Relaxed structures from a DFT study of In on Zn's site at the threading mixed (a+c) dislocation in ZnO (P63mc)

They can include metastable forms and reference structures, such as a clean host or a free molecule. Learned potentials proposed many of the starting structures, and made any amorphous part.

The defect in the dipole's cell (InO336Zn335, charge +1), relaxed in r2SCAN:
672
Lattice="19.4025 -19.5811 2.2742 19.1206 19.5811 -3.3933 0 0 10.4225" pbc="T T T"
O 21.893 9.298 -1.964
O 17.092 12.11 -2.014
O 23.55 12.125 -1.995
O 15.589 15.001 -1.953
O 20.34 12.105 -1.933
Zn 28.359 7.493 -1.754
O 18.885 14.916 -1.826
O 22.128 14.926 -1.825
Zn 13.812 10.285 -1.662
Zn 26.727 10.253 -1.612
O 17.65 17.721 -1.604
O 20.868 17.712 -1.61
Zn 15.456 13.072 -1.464
Zn 25.151 7.487 -1.42
Zn 17.016 10.21 -1.43
Zn 23.51 10.261 -1.391
Zn 25.179 13.059 -1.41
Zn 26.885 4.741 -1.347
Zn 18.687 7.417 -1.314
Zn 21.945 7.456 -1.28
Zn 20.274 10.227 -1.333
Zn 18.71 13.014 -1.304
Zn 21.956 13.039 -1.289
Zn 17.249 15.817 -1.18
Zn 20.507 4.663 -1.103
Zn 23.729 4.683 -1.135
Zn 20.514 15.82 -1.131
Zn 35.785 0.885 -0.947
Zn 25.731 1.918 -0.878
Zn 28.848 2.111 -0.921
Zn 19.276 18.613 -0.89
Zn 32.626 1.205 -0.825
Zn 19.35 1.899 -0.824
Zn 22.545 1.899 -0.825
O 32.886 4.732 -0.661
Zn 30.662 -0.536 -0.64
Zn 21.321 -0.896 -0.487
Zn 24.517 -0.894 -0.504
Zn 27.685 -0.844 -0.496
O 8.455 1.942 -0.527
O 11.654 1.885 -0.544
Zn 34.606 3.752 -0.408
O 7.224 4.708 -0.296
Zn 26.574 -3.672 -0.156
Zn 13.009 0.555 -0.231
O 31.688 -4.398 -0.112
O 10.555 4.626 -0.135
O 9.031 7.48 -0.09
Zn 3.66 0.913 0.024
Zn 6.853 0.93 0.002
Zn 10.03 0.875 -0.012
Zn 17.027 -3.751 0.143
Zn 29.865 -3.558 0.054
O 29.883 4.756 0.059
O 10.694 10.324 0.056
Zn 28.379 -6.434 0.158
Zn 5.592 3.733 0.237
O 12.306 7.389 0.163
O 28.267 7.525 0.211
Zn 8.838 3.713 0.297
O 13.957 4.405 0.345
O 13.864 10.309 0.334
Zn 7.367 6.541 0.428
O 26.66 10.292 0.356
Zn 31.614 -6.332 0.475
Zn 12.127 3.569 0.506
Zn 31.577 3.969 0.477
O 15.468 7.362 0.48
O 25.114 7.485 0.548
O 15.5 13.11 0.525
O 12.342 -4.736 0.632
O 26.852 4.707 0.619
Zn 10.595 6.467 0.596
Zn 29.939 6.634 0.636
O 17.05 10.23 0.558
O 20.275 10.242 0.646
O 23.477 10.283 0.582
O 25.119 13.113 0.563
Zn 15.577 -6.583 0.682
O 33.821 -1.726 0.706
O 18.714 7.404 0.672
O 21.944 7.444 0.696
O 18.715 13.053 0.679
O 21.927 13.081 0.688
O 10.74 -7.5 0.799
O 17.246 4.548 0.771
O 23.74 4.644 0.839
Zn 12.228 9.278 0.792
Zn 28.33 9.386 0.819
O 17.261 15.881 0.81
Zn 33.326 -3.657 0.892
O 20.528 4.62 0.881
Zn 13.822 6.324 0.931
O 20.488 15.88 0.852
Zn 14.044 -3.931 1.039
O 35.779 0.987 1.033
O 28.973 1.977 1.034
Zn 13.794 12.194 0.964
O 32.598 1.334 1.117
O 25.791 1.854 1.102
Zn 26.766 6.604 1.094
Zn 15.394 9.262 1.069
Zn 25.116 9.357 1.13
O 19.236 18.683 1.088
O 7.587 -7.472 1.183
Zn 12.42 -6.595 1.217
O 9.293 -4.694 1.203
O 16.167 1.716 1.175
O 19.375 1.827 1.162
O 22.584 1.844 1.158
Zn 28.478 3.857 1.204
Zn 17.07 6.469 1.25
Zn 18.651 9.295 1.247
Zn 17.065 12.097 1.205
Zn 23.56 12.132 1.243
O 30.614 -0.531 1.306
Zn 15.578 3.621 1.349
Zn 23.571 6.541 1.327
Zn 21.902 9.325 1.271
Zn 20.331 12.101 1.297
Zn 15.567 14.937 1.253
Zn 10.818 -9.345 1.405
Zn 35.501 -0.938 1.428
Zn 20.338 6.522 1.373
Zn 18.874 14.881 1.397
Zn 22.117 14.905 1.408
O 6.195 -4.638 1.463
O 11.327 -1.954 1.505
O 14.921 -1.385 1.544
O 21.345 -0.965 1.496
O 24.553 -0.956 1.477
O 27.713 -0.924 1.475
Zn 25.355 3.743 1.493
O 34.53 3.877 1.543
O 8.163 -1.828 1.646
O 18.122 -1.027 1.553
Zn 32.503 -0.663 1.648
Zn 18.892 3.721 1.552
Zn 22.15 3.734 1.583
Zn 17.65 17.652 1.621
Zn 20.854 17.672 1.619
Zn 9.248 -6.577 1.698
O 4.959 -1.837 1.742
O 12.967 0.584 1.725
Zn 10.943 -3.841 1.755
O 23.357 -3.751 1.785
O 26.623 -3.743 1.836
Zn 27.433 0.997 1.818
O 20.136 -3.764 1.859
Zn 17.819 0.899 1.92
Zn 20.989 0.941 1.898
Zn 24.199 0.949 1.872
Zn 30.718 1.525 1.889
Zn 34.281 1.961 1.859
O 20.137 -14.893 2.042
O 23.359 -14.882 1.955
O 21.905 -6.548 2.031
O 25.15 -6.534 2.007
O 3.679 0.956 2.005
O 6.881 0.98 1.981
O 10.049 0.95 1.96
O 21.901 -12.116 2.113
O 25.15 -12.094 2.078
O 23.571 -9.325 2.098
O 26.835 -9.296 2.14
O 28.422 -6.47 2.146
O 16.966 -3.89 2.103
Zn 7.819 -3.716 2.079
O 29.953 -3.635 2.06
Zn 14.851 0.627 2.095
O 20.34 -9.347 2.209
O 18.692 -6.599 2.225
Zn 4.624 -3.724 2.222
Zn 22.958 -1.855 2.214
Zn 26.153 -1.847 2.226
Zn 29.376 -1.728 2.211
O 5.614 3.779 2.222
O 16.976 -14.84 2.262
O 18.689 -12.1 2.292
Zn 19.763 -1.863 2.27
Zn 13.045 -1.455 2.327
Zn 9.823 -0.975 2.334
O 31.381 3.671 2.329
O 8.879 3.78 2.287
Zn 19.865 -18.702 2.351
Zn 16.582 -1.979 2.365
Zn 6.584 -0.923 2.419
O 7.388 6.581 2.411
Zn 21.775 -15.879 2.546
O 17.111 -9.342 2.487
O 31.674 -6.322 2.479
Zn 21.767 -4.649 2.525
Zn 24.984 -4.632 2.501
Zn 3.363 -0.941 2.471
O 12.209 3.673 2.509
O 15.477 -12.097 2.637
O 15.487 -6.556 2.646
Zn 28.276 -4.552 2.628
Zn 33.069 4.653 2.604
O 10.637 6.505 2.584
O 29.853 6.539 2.604
Zn 18.592 -15.903 2.682
Zn 23.54 -13.056 2.675
Zn 25.203 -10.234 2.73
Zn 23.538 -7.444 2.675
Zn 26.778 -7.406 2.716
Zn 18.631 -4.699 2.703
Zn 11.731 1.739 2.675
Zn 2.089 1.852 2.735
Zn 5.289 1.882 2.698
Zn 8.493 1.873 2.705
Zn 20.329 -13.077 2.779
Zn 21.984 -10.267 2.772
Zn 28.439 -10.228 2.833
Zn 20.351 -7.474 2.793
O 12.271 9.284 2.788
O 28.257 9.323 2.786
O 13.916 -9.318 2.908
Zn 30.027 -7.358 2.92
O 13.847 -3.676 2.893
O 33.402 -3.578 2.898
Zn 7.242 4.676 2.929
O 13.877 6.323 2.934
Zn 17.158 -13.044 3.04
Zn 18.783 -10.259 2.966
O 13.849 12.193 2.966
O 12.311 -12.063 3.12
Zn 17.164 -7.475 3.088
Zn 31.586 -4.411 3.067
Zn 10.536 4.58 3.076
O 26.693 6.525 3.063
Zn 9.007 7.471 3.129
O 15.436 9.246 3.065
O 25.076 9.317 3.099
O 12.33 -6.515 3.185
Zn 15.504 -4.666 3.193
O 28.348 3.719 3.172
O 17.105 6.429 3.24
O 18.669 9.275 3.231
O 21.893 9.298 3.247
O 17.095 12.104 3.197
O 23.55 12.126 3.216
Zn 15.592 -10.253 3.316
Zn 30.028 4.722 3.285
O 23.533 6.481 3.302
Zn 10.65 10.323 3.27
O 20.342 12.102 3.277
O 15.598 14.984 3.256
O 10.733 -9.29 3.372
O 35.462 -0.865 3.405
O 15.643 3.542 3.356
O 20.335 6.476 3.353
Zn 12.239 7.373 3.371
O 18.89 14.91 3.385
O 22.13 14.925 3.386
Zn 13.987 -13.008 3.48
O 18.901 3.654 3.541
O 25.283 3.653 3.468
Zn 13.839 4.4 3.525
Zn 28.35 7.496 3.452
Zn 13.811 10.282 3.549
Zn 14.003 -7.471 3.553
O 32.438 -0.615 3.609
O 22.118 3.66 3.565
Zn 26.724 10.256 3.598
O 17.666 17.708 3.606
O 20.875 17.708 3.601
O 9.162 -6.507 3.667
O 10.803 -3.708 3.719
Zn 15.406 7.351 3.693
Zn 15.459 13.06 3.75
Zn 12.409 -10.218 3.776
O 27.361 0.906 3.809
O 34.26 2.087 3.832
Zn 25.143 7.493 3.791
Zn 17.017 10.206 3.782
Zn 23.508 10.263 3.821
Zn 25.179 13.06 3.801
Zn 12.509 -4.678 3.881
Zn 33.843 -1.891 3.907
O 17.781 0.827 3.897
O 20.948 0.863 3.877
O 24.141 0.864 3.854
O 30.645 1.368 3.895
Zn 26.858 4.758 3.87
Zn 18.686 7.415 3.897
Zn 21.942 7.456 3.931
Zn 20.273 10.226 3.878
Zn 18.711 13.01 3.908
Zn 21.956 13.039 3.923
Zn 10.838 -7.451 4.045
Zn 17.204 4.601 3.98
Zn 17.253 15.807 4.031
O 7.73 -3.637 4.052
O 14.773 0.572 4.054
Zn 20.505 4.663 4.107
Zn 23.721 4.683 4.074
Zn 20.516 15.818 4.08
O 4.567 -3.66 4.199
O 19.717 -1.937 4.248
O 22.921 -1.923 4.194
O 26.131 -1.914 4.207
O 29.317 -1.866 4.215
Zn 28.867 2.104 4.176
O 19.871 -18.646 4.331
O 16.587 -2.105 4.342
O 12.961 -1.326 4.29
O 9.733 -0.883 4.32
Zn 35.787 0.886 4.257
Zn 32.608 1.253 4.289
Zn 25.736 1.917 4.321
Zn 19.285 18.609 4.321
Zn 7.629 -7.454 4.428
O 6.511 -0.848 4.4
Zn 16.148 1.85 4.384
Zn 19.35 1.899 4.386
Zn 22.546 1.899 4.384
O 21.78 -15.834 4.526
Zn 9.326 -4.72 4.451
O 21.712 -4.692 4.5
O 24.963 -4.667 4.484
O 3.308 -0.875 4.451
Zn 30.673 -0.558 4.487
O 28.291 -4.595 4.628
O 32.976 4.823 4.551
O 18.573 -15.839 4.657
O 23.54 -13.021 4.653
O 21.958 -10.25 4.746
O 25.206 -10.215 4.711
O 23.516 -7.451 4.652
O 26.793 -7.41 4.703
O 18.537 -4.758 4.67
Zn 6.192 -4.656 4.703
Zn 11.248 -2.077 4.746
Zn 21.322 -0.895 4.723
Zn 24.518 -0.892 4.707
Zn 27.689 -0.838 4.717
O 2.036 1.909 4.712
O 5.243 1.939 4.676
O 8.456 1.941 4.684
O 11.655 1.885 4.667
O 20.305 -13.04 4.753
O 28.469 -10.209 4.822
O 20.291 -7.487 4.762
Zn 14.89 -1.305 4.776
Zn 18.105 -0.916 4.775
Zn 34.629 3.758 4.805
O 18.728 -10.25 4.934
O 30.081 -7.357 4.921
Zn 8.127 -1.878 4.877
O 7.226 4.708 4.915
O 17.102 -13.004 5.004
Zn 23.332 -3.69 5.012
Zn 4.935 -1.873 4.973
Zn 13.009 0.554 4.981
Zn 18.311 -17.74 5.109
O 17.072 -7.51 5.054
O 15.347 -4.774 5.148
O 31.689 -4.406 5.098
Zn 20.137 -3.683 5.091
Zn 26.575 -3.675 5.052
O 10.555 4.626 5.076
O 9.032 7.481 5.121
Zn 23.403 -14.914 5.188
Zn 25.131 -6.488 5.238
Zn 3.663 0.911 5.235
Zn 6.855 0.928 5.213
Zn 10.03 0.874 5.199
Zn 20.212 -14.93 5.281
Zn 25.159 -12.097 5.309
O 15.509 -10.27 5.281
Zn 23.581 -9.3 5.332
Zn 21.913 -6.495 5.267
Zn 29.864 -3.569 5.262
O 29.835 4.812 5.259
O 10.695 10.325 5.267
O 13.889 -13.048 5.443
Zn 21.943 -12.119 5.351
Zn 26.816 -9.279 5.366
Zn 28.378 -6.439 5.37
Zn 17.029 -3.75 5.353
Zn 5.595 3.732 5.449
O 12.306 7.389 5.374
O 28.248 7.548 5.42
Zn 17.092 -14.89 5.513
Zn 18.769 -12.11 5.538
Zn 20.382 -9.32 5.451
O 13.895 -7.52 5.518
Zn 18.734 -6.539 5.468
Zn 8.839 3.712 5.508
O 13.864 10.311 5.545
Zn 31.587 4.201 5.612
O 13.956 4.406 5.556
Zn 7.368 6.541 5.64
O 26.652 10.302 5.567
O 12.318 -10.27 5.742
Zn 17.186 -9.342 5.729
Zn 31.613 -6.339 5.686
Zn 12.127 3.569 5.717
O 15.467 7.364 5.691
O 15.498 13.116 5.74
O 12.342 -4.734 5.843
O 26.819 4.727 5.836
Zn 10.596 6.467 5.808
Zn 29.924 6.687 5.849
O 25.103 7.494 5.759
O 17.048 10.233 5.77
O 23.472 10.288 5.794
O 25.115 13.118 5.775
Zn 15.581 -12.126 5.872
Zn 15.579 -6.582 5.893
O 33.858 -1.771 5.906
O 18.711 7.406 5.883
O 21.938 7.447 5.907
O 20.272 10.245 5.858
O 18.713 13.056 5.89
O 21.924 13.084 5.9
O 10.74 -7.496 6.01
O 17.243 4.549 5.982
O 23.725 4.649 6.049
Zn 12.229 9.279 6.004
Zn 28.324 9.406 6.033
O 17.257 15.884 6.021
Zn 33.332 -3.688 6.1
O 20.522 4.622 6.092
Zn 13.822 6.324 6.143
O 20.485 15.882 6.063
Zn 14.008 -9.354 6.154
Zn 14.044 -3.932 6.248
O 35.81 0.966 6.239
O 28.883 2.001 6.17
Zn 13.793 12.196 6.177
O 32.69 1.25 6.28
O 25.766 1.862 6.307
Zn 26.754 6.623 6.312
Zn 15.394 9.264 6.281
Zn 25.111 9.364 6.342
O 19.228 18.684 6.301
Zn 12.422 -12.106 6.367
O 7.587 -7.47 6.394
Zn 12.42 -6.594 6.427
O 9.293 -4.693 6.414
O 16.165 1.717 6.386
O 19.372 1.828 6.372
O 22.575 1.847 6.367
Zn 28.451 3.899 6.401
Zn 17.062 12.101 6.417
O 30.633 -0.544 6.48
Zn 17.068 6.47 6.462
Zn 23.564 6.545 6.539
Zn 18.649 9.296 6.458
Zn 21.899 9.328 6.483
Zn 20.329 12.103 6.508
Zn 23.557 12.136 6.455
Zn 15.561 14.946 6.466
Zn 10.815 -9.343 6.614
Zn 35.521 -0.954 6.64
Zn 15.576 3.622 6.561
Zn 20.334 6.524 6.585
Zn 18.871 14.884 6.609
Zn 22.115 14.908 6.62
O 6.195 -4.638 6.674
O 11.328 -1.953 6.716
O 21.348 -0.963 6.708
O 24.557 -0.952 6.688
O 27.723 -0.902 6.693
Zn 25.333 3.748 6.707
O 14.922 -1.382 6.755
O 18.124 -1.025 6.764
Zn 32.538 -0.742 6.836
Zn 18.888 3.722 6.763
Zn 22.14 3.735 6.796
O 34.534 3.848 6.761
Zn 17.64 17.655 6.834
Zn 20.849 17.674 6.83
Zn 9.247 -6.575 6.91
O 8.164 -1.827 6.857
O 12.967 0.584 6.936
Zn 10.943 -3.841 6.966
O 23.361 -3.749 6.996
O 26.628 -3.738 7.045
O 4.962 -1.838 6.953
Zn 27.376 1.006 7.043
In 30.738 1.567 7.024
O 18.248 -17.673 7.083
O 20.14 -3.761 7.07
Zn 17.817 0.9 7.132
Zn 20.983 0.941 7.109
Zn 24.182 0.949 7.083
Zn 34.329 1.931 7.078
O 23.363 -14.882 7.166
O 21.909 -6.546 7.243
O 25.153 -6.531 7.219
O 3.685 0.955 7.215
O 6.883 0.98 7.192
O 10.049 0.95 7.171
O 20.146 -14.892 7.253
O 21.906 -12.115 7.324
O 25.152 -12.093 7.29
O 23.574 -9.323 7.309
O 16.969 -3.886 7.314
Zn 7.819 -3.715 7.29
O 29.955 -3.627 7.267
Zn 14.851 0.628 7.306
O 20.347 -9.342 7.42
O 26.837 -9.294 7.351
O 18.699 -6.592 7.435
O 28.424 -6.466 7.359
Zn 4.625 -3.724 7.433
Zn 22.96 -1.855 7.424
Zn 26.158 -1.845 7.43
Zn 29.375 -1.73 7.429
O 31.361 3.665 7.423
O 5.616 3.78 7.433
O 16.997 -14.832 7.476
O 18.703 -12.093 7.504
Zn 19.765 -1.862 7.481
Zn 13.046 -1.456 7.538
Zn 9.825 -0.974 7.545
O 8.88 3.781 7.498
Zn 19.869 -18.703 7.559
Zn 16.583 -1.977 7.576
Zn 6.586 -0.923 7.63
O 7.388 6.582 7.622
O 17.126 -9.326 7.695
O 31.674 -6.319 7.69
Zn 21.77 -4.646 7.736
Zn 24.988 -4.629 7.712
Zn 3.366 -0.941 7.683
O 12.21 3.673 7.721
Zn 21.781 -15.881 7.757
O 15.513 -12.057 7.838
Zn 28.279 -4.55 7.84
Zn 33.085 4.617 7.824
O 10.637 6.506 7.795
O 29.86 6.524 7.813
Zn 18.604 -15.905 7.892
Zn 23.544 -13.056 7.887
Zn 25.205 -10.233 7.942
Zn 23.541 -7.442 7.886
Zn 26.78 -7.404 7.928
O 15.492 -6.55 7.857
Zn 18.634 -4.693 7.915
Zn 11.732 1.739 7.886
Zn 2.097 1.851 7.947
Zn 5.292 1.883 7.909
Zn 8.495 1.874 7.917
Zn 20.336 -13.077 7.991
Zn 21.988 -10.265 7.984
Zn 28.44 -10.227 8.045
Zn 20.355 -7.471 8.004
O 12.272 9.286 8
O 28.261 9.317 7.999
O 13.924 -9.308 8.12
Zn 30.028 -7.358 8.132
O 13.848 -3.672 8.102
O 33.394 -3.566 8.111
Zn 7.243 4.677 8.141
O 13.877 6.324 8.146
Zn 17.171 -13.035 8.248
Zn 18.79 -10.253 8.178
O 13.849 12.197 8.178
O 12.32 -12.05 8.337
Zn 17.172 -7.462 8.3
Zn 31.585 -4.409 8.282
Zn 10.536 4.581 8.287
O 26.704 6.516 8.28
Zn 9.007 7.473 8.34
O 15.436 9.248 8.276
O 25.079 9.313 8.312
O 12.331 -6.51 8.396
Zn 15.506 -4.659 8.403
O 28.382 3.691 8.373
O 18.669 9.278 8.443
Zn 15.61 -10.223 8.532
Zn 30.044 4.722 8.522
O 17.106 6.43 8.451
O 23.537 6.48 8.514
Zn 10.651 10.326 8.482
O 10.731 -9.282 8.582
O 35.446 -0.864 8.618
O 15.644 3.543 8.568
O 20.337 6.476 8.565
Zn 12.24 7.375 8.583
Zn 14.032 -12.927 8.706
O 25.295 3.654 8.681
Zn 13.841 4.401 8.737
Zn 14.006 -7.46 8.764
O 32.4 -0.606 8.801
O 18.903 3.654 8.754
O 22.123 3.661 8.778
O 9.161 -6.503 8.878
O 10.803 -3.706 8.931
Zn 15.407 7.352 8.904
Zn 12.412 -10.198 8.984
O 27.368 0.916 9.03
O 34.241 2.07 9.044
Zn 12.511 -4.673 9.092
Zn 33.819 -1.874 9.133
O 17.781 0.827 9.109
O 20.948 0.863 9.089
O 24.142 0.865 9.066
O 30.633 1.389 9.104
Zn 17.206 4.601 9.192
Zn 10.838 -7.443 9.256
O 7.729 -3.634 9.263
O 14.773 0.573 9.266
O 4.565 -3.657 9.411
O 22.919 -1.923 9.404
O 26.129 -1.914 9.411
O 29.323 -1.852 9.42
O 19.885 -18.651 9.54
O 19.716 -1.938 9.459
O 12.96 -1.325 9.502
O 9.732 -0.882 9.532
Zn 7.626 -7.446 9.64
O 16.586 -2.106 9.553
O 6.509 -0.846 9.611
Zn 16.148 1.85 9.596
O 21.782 -15.834 9.737
Zn 9.326 -4.716 9.662
O 21.711 -4.693 9.711
O 24.963 -4.666 9.696
O 3.304 -0.873 9.663
O 28.293 -4.588 9.839
O 18.577 -15.844 9.869
O 23.539 -13.02 9.865
O 25.206 -10.214 9.922
O 23.516 -7.451 9.863
O 26.794 -7.408 9.915
O 18.535 -4.761 9.882
Zn 6.19 -4.652 9.914
O 2.032 1.91 9.924
O 5.241 1.94 9.888
O 20.302 -13.042 9.966
O 21.956 -10.25 9.958
O 28.47 -10.208 10.033
O 20.289 -7.489 9.974
Zn 11.247 -2.074 9.958
Zn 14.89 -1.305 9.987
Zn 18.104 -0.917 9.987
O 18.724 -10.254 10.146
O 30.082 -7.353 10.133
Zn 8.126 -1.876 10.088
O 17.094 -13.012 10.214
Zn 23.331 -3.691 10.224
Zn 4.933 -1.87 10.184
Zn 18.329 -17.746 10.32
O 17.069 -7.516 10.267
Zn 20.135 -3.685 10.303
Zn 23.405 -14.913 10.4
Zn 25.131 -6.487 10.449
O 15.344 -4.776 10.358
Zn 20.214 -14.931 10.493
Zn 25.159 -12.096 10.52
O 15.503 -10.285 10.498
Zn 23.58 -9.3 10.544
Zn 21.911 -6.497 10.479
Zn 21.941 -12.12 10.563
Zn 26.816 -9.277 10.577
Zn 17.094 -14.897 10.722
O 13.883 -13.081 10.664
Zn 18.762 -12.114 10.748
Zn 20.379 -9.322 10.662
O 13.893 -7.524 10.728
Zn 18.73 -6.543 10.681
O 12.317 -10.276 10.949
Zn 17.181 -9.349 10.944
Zn 15.577 -12.14 11.097
Zn 14.005 -9.357 11.366
Zn 12.425 -12.109 11.579
O 18.241 -17.673 12.294
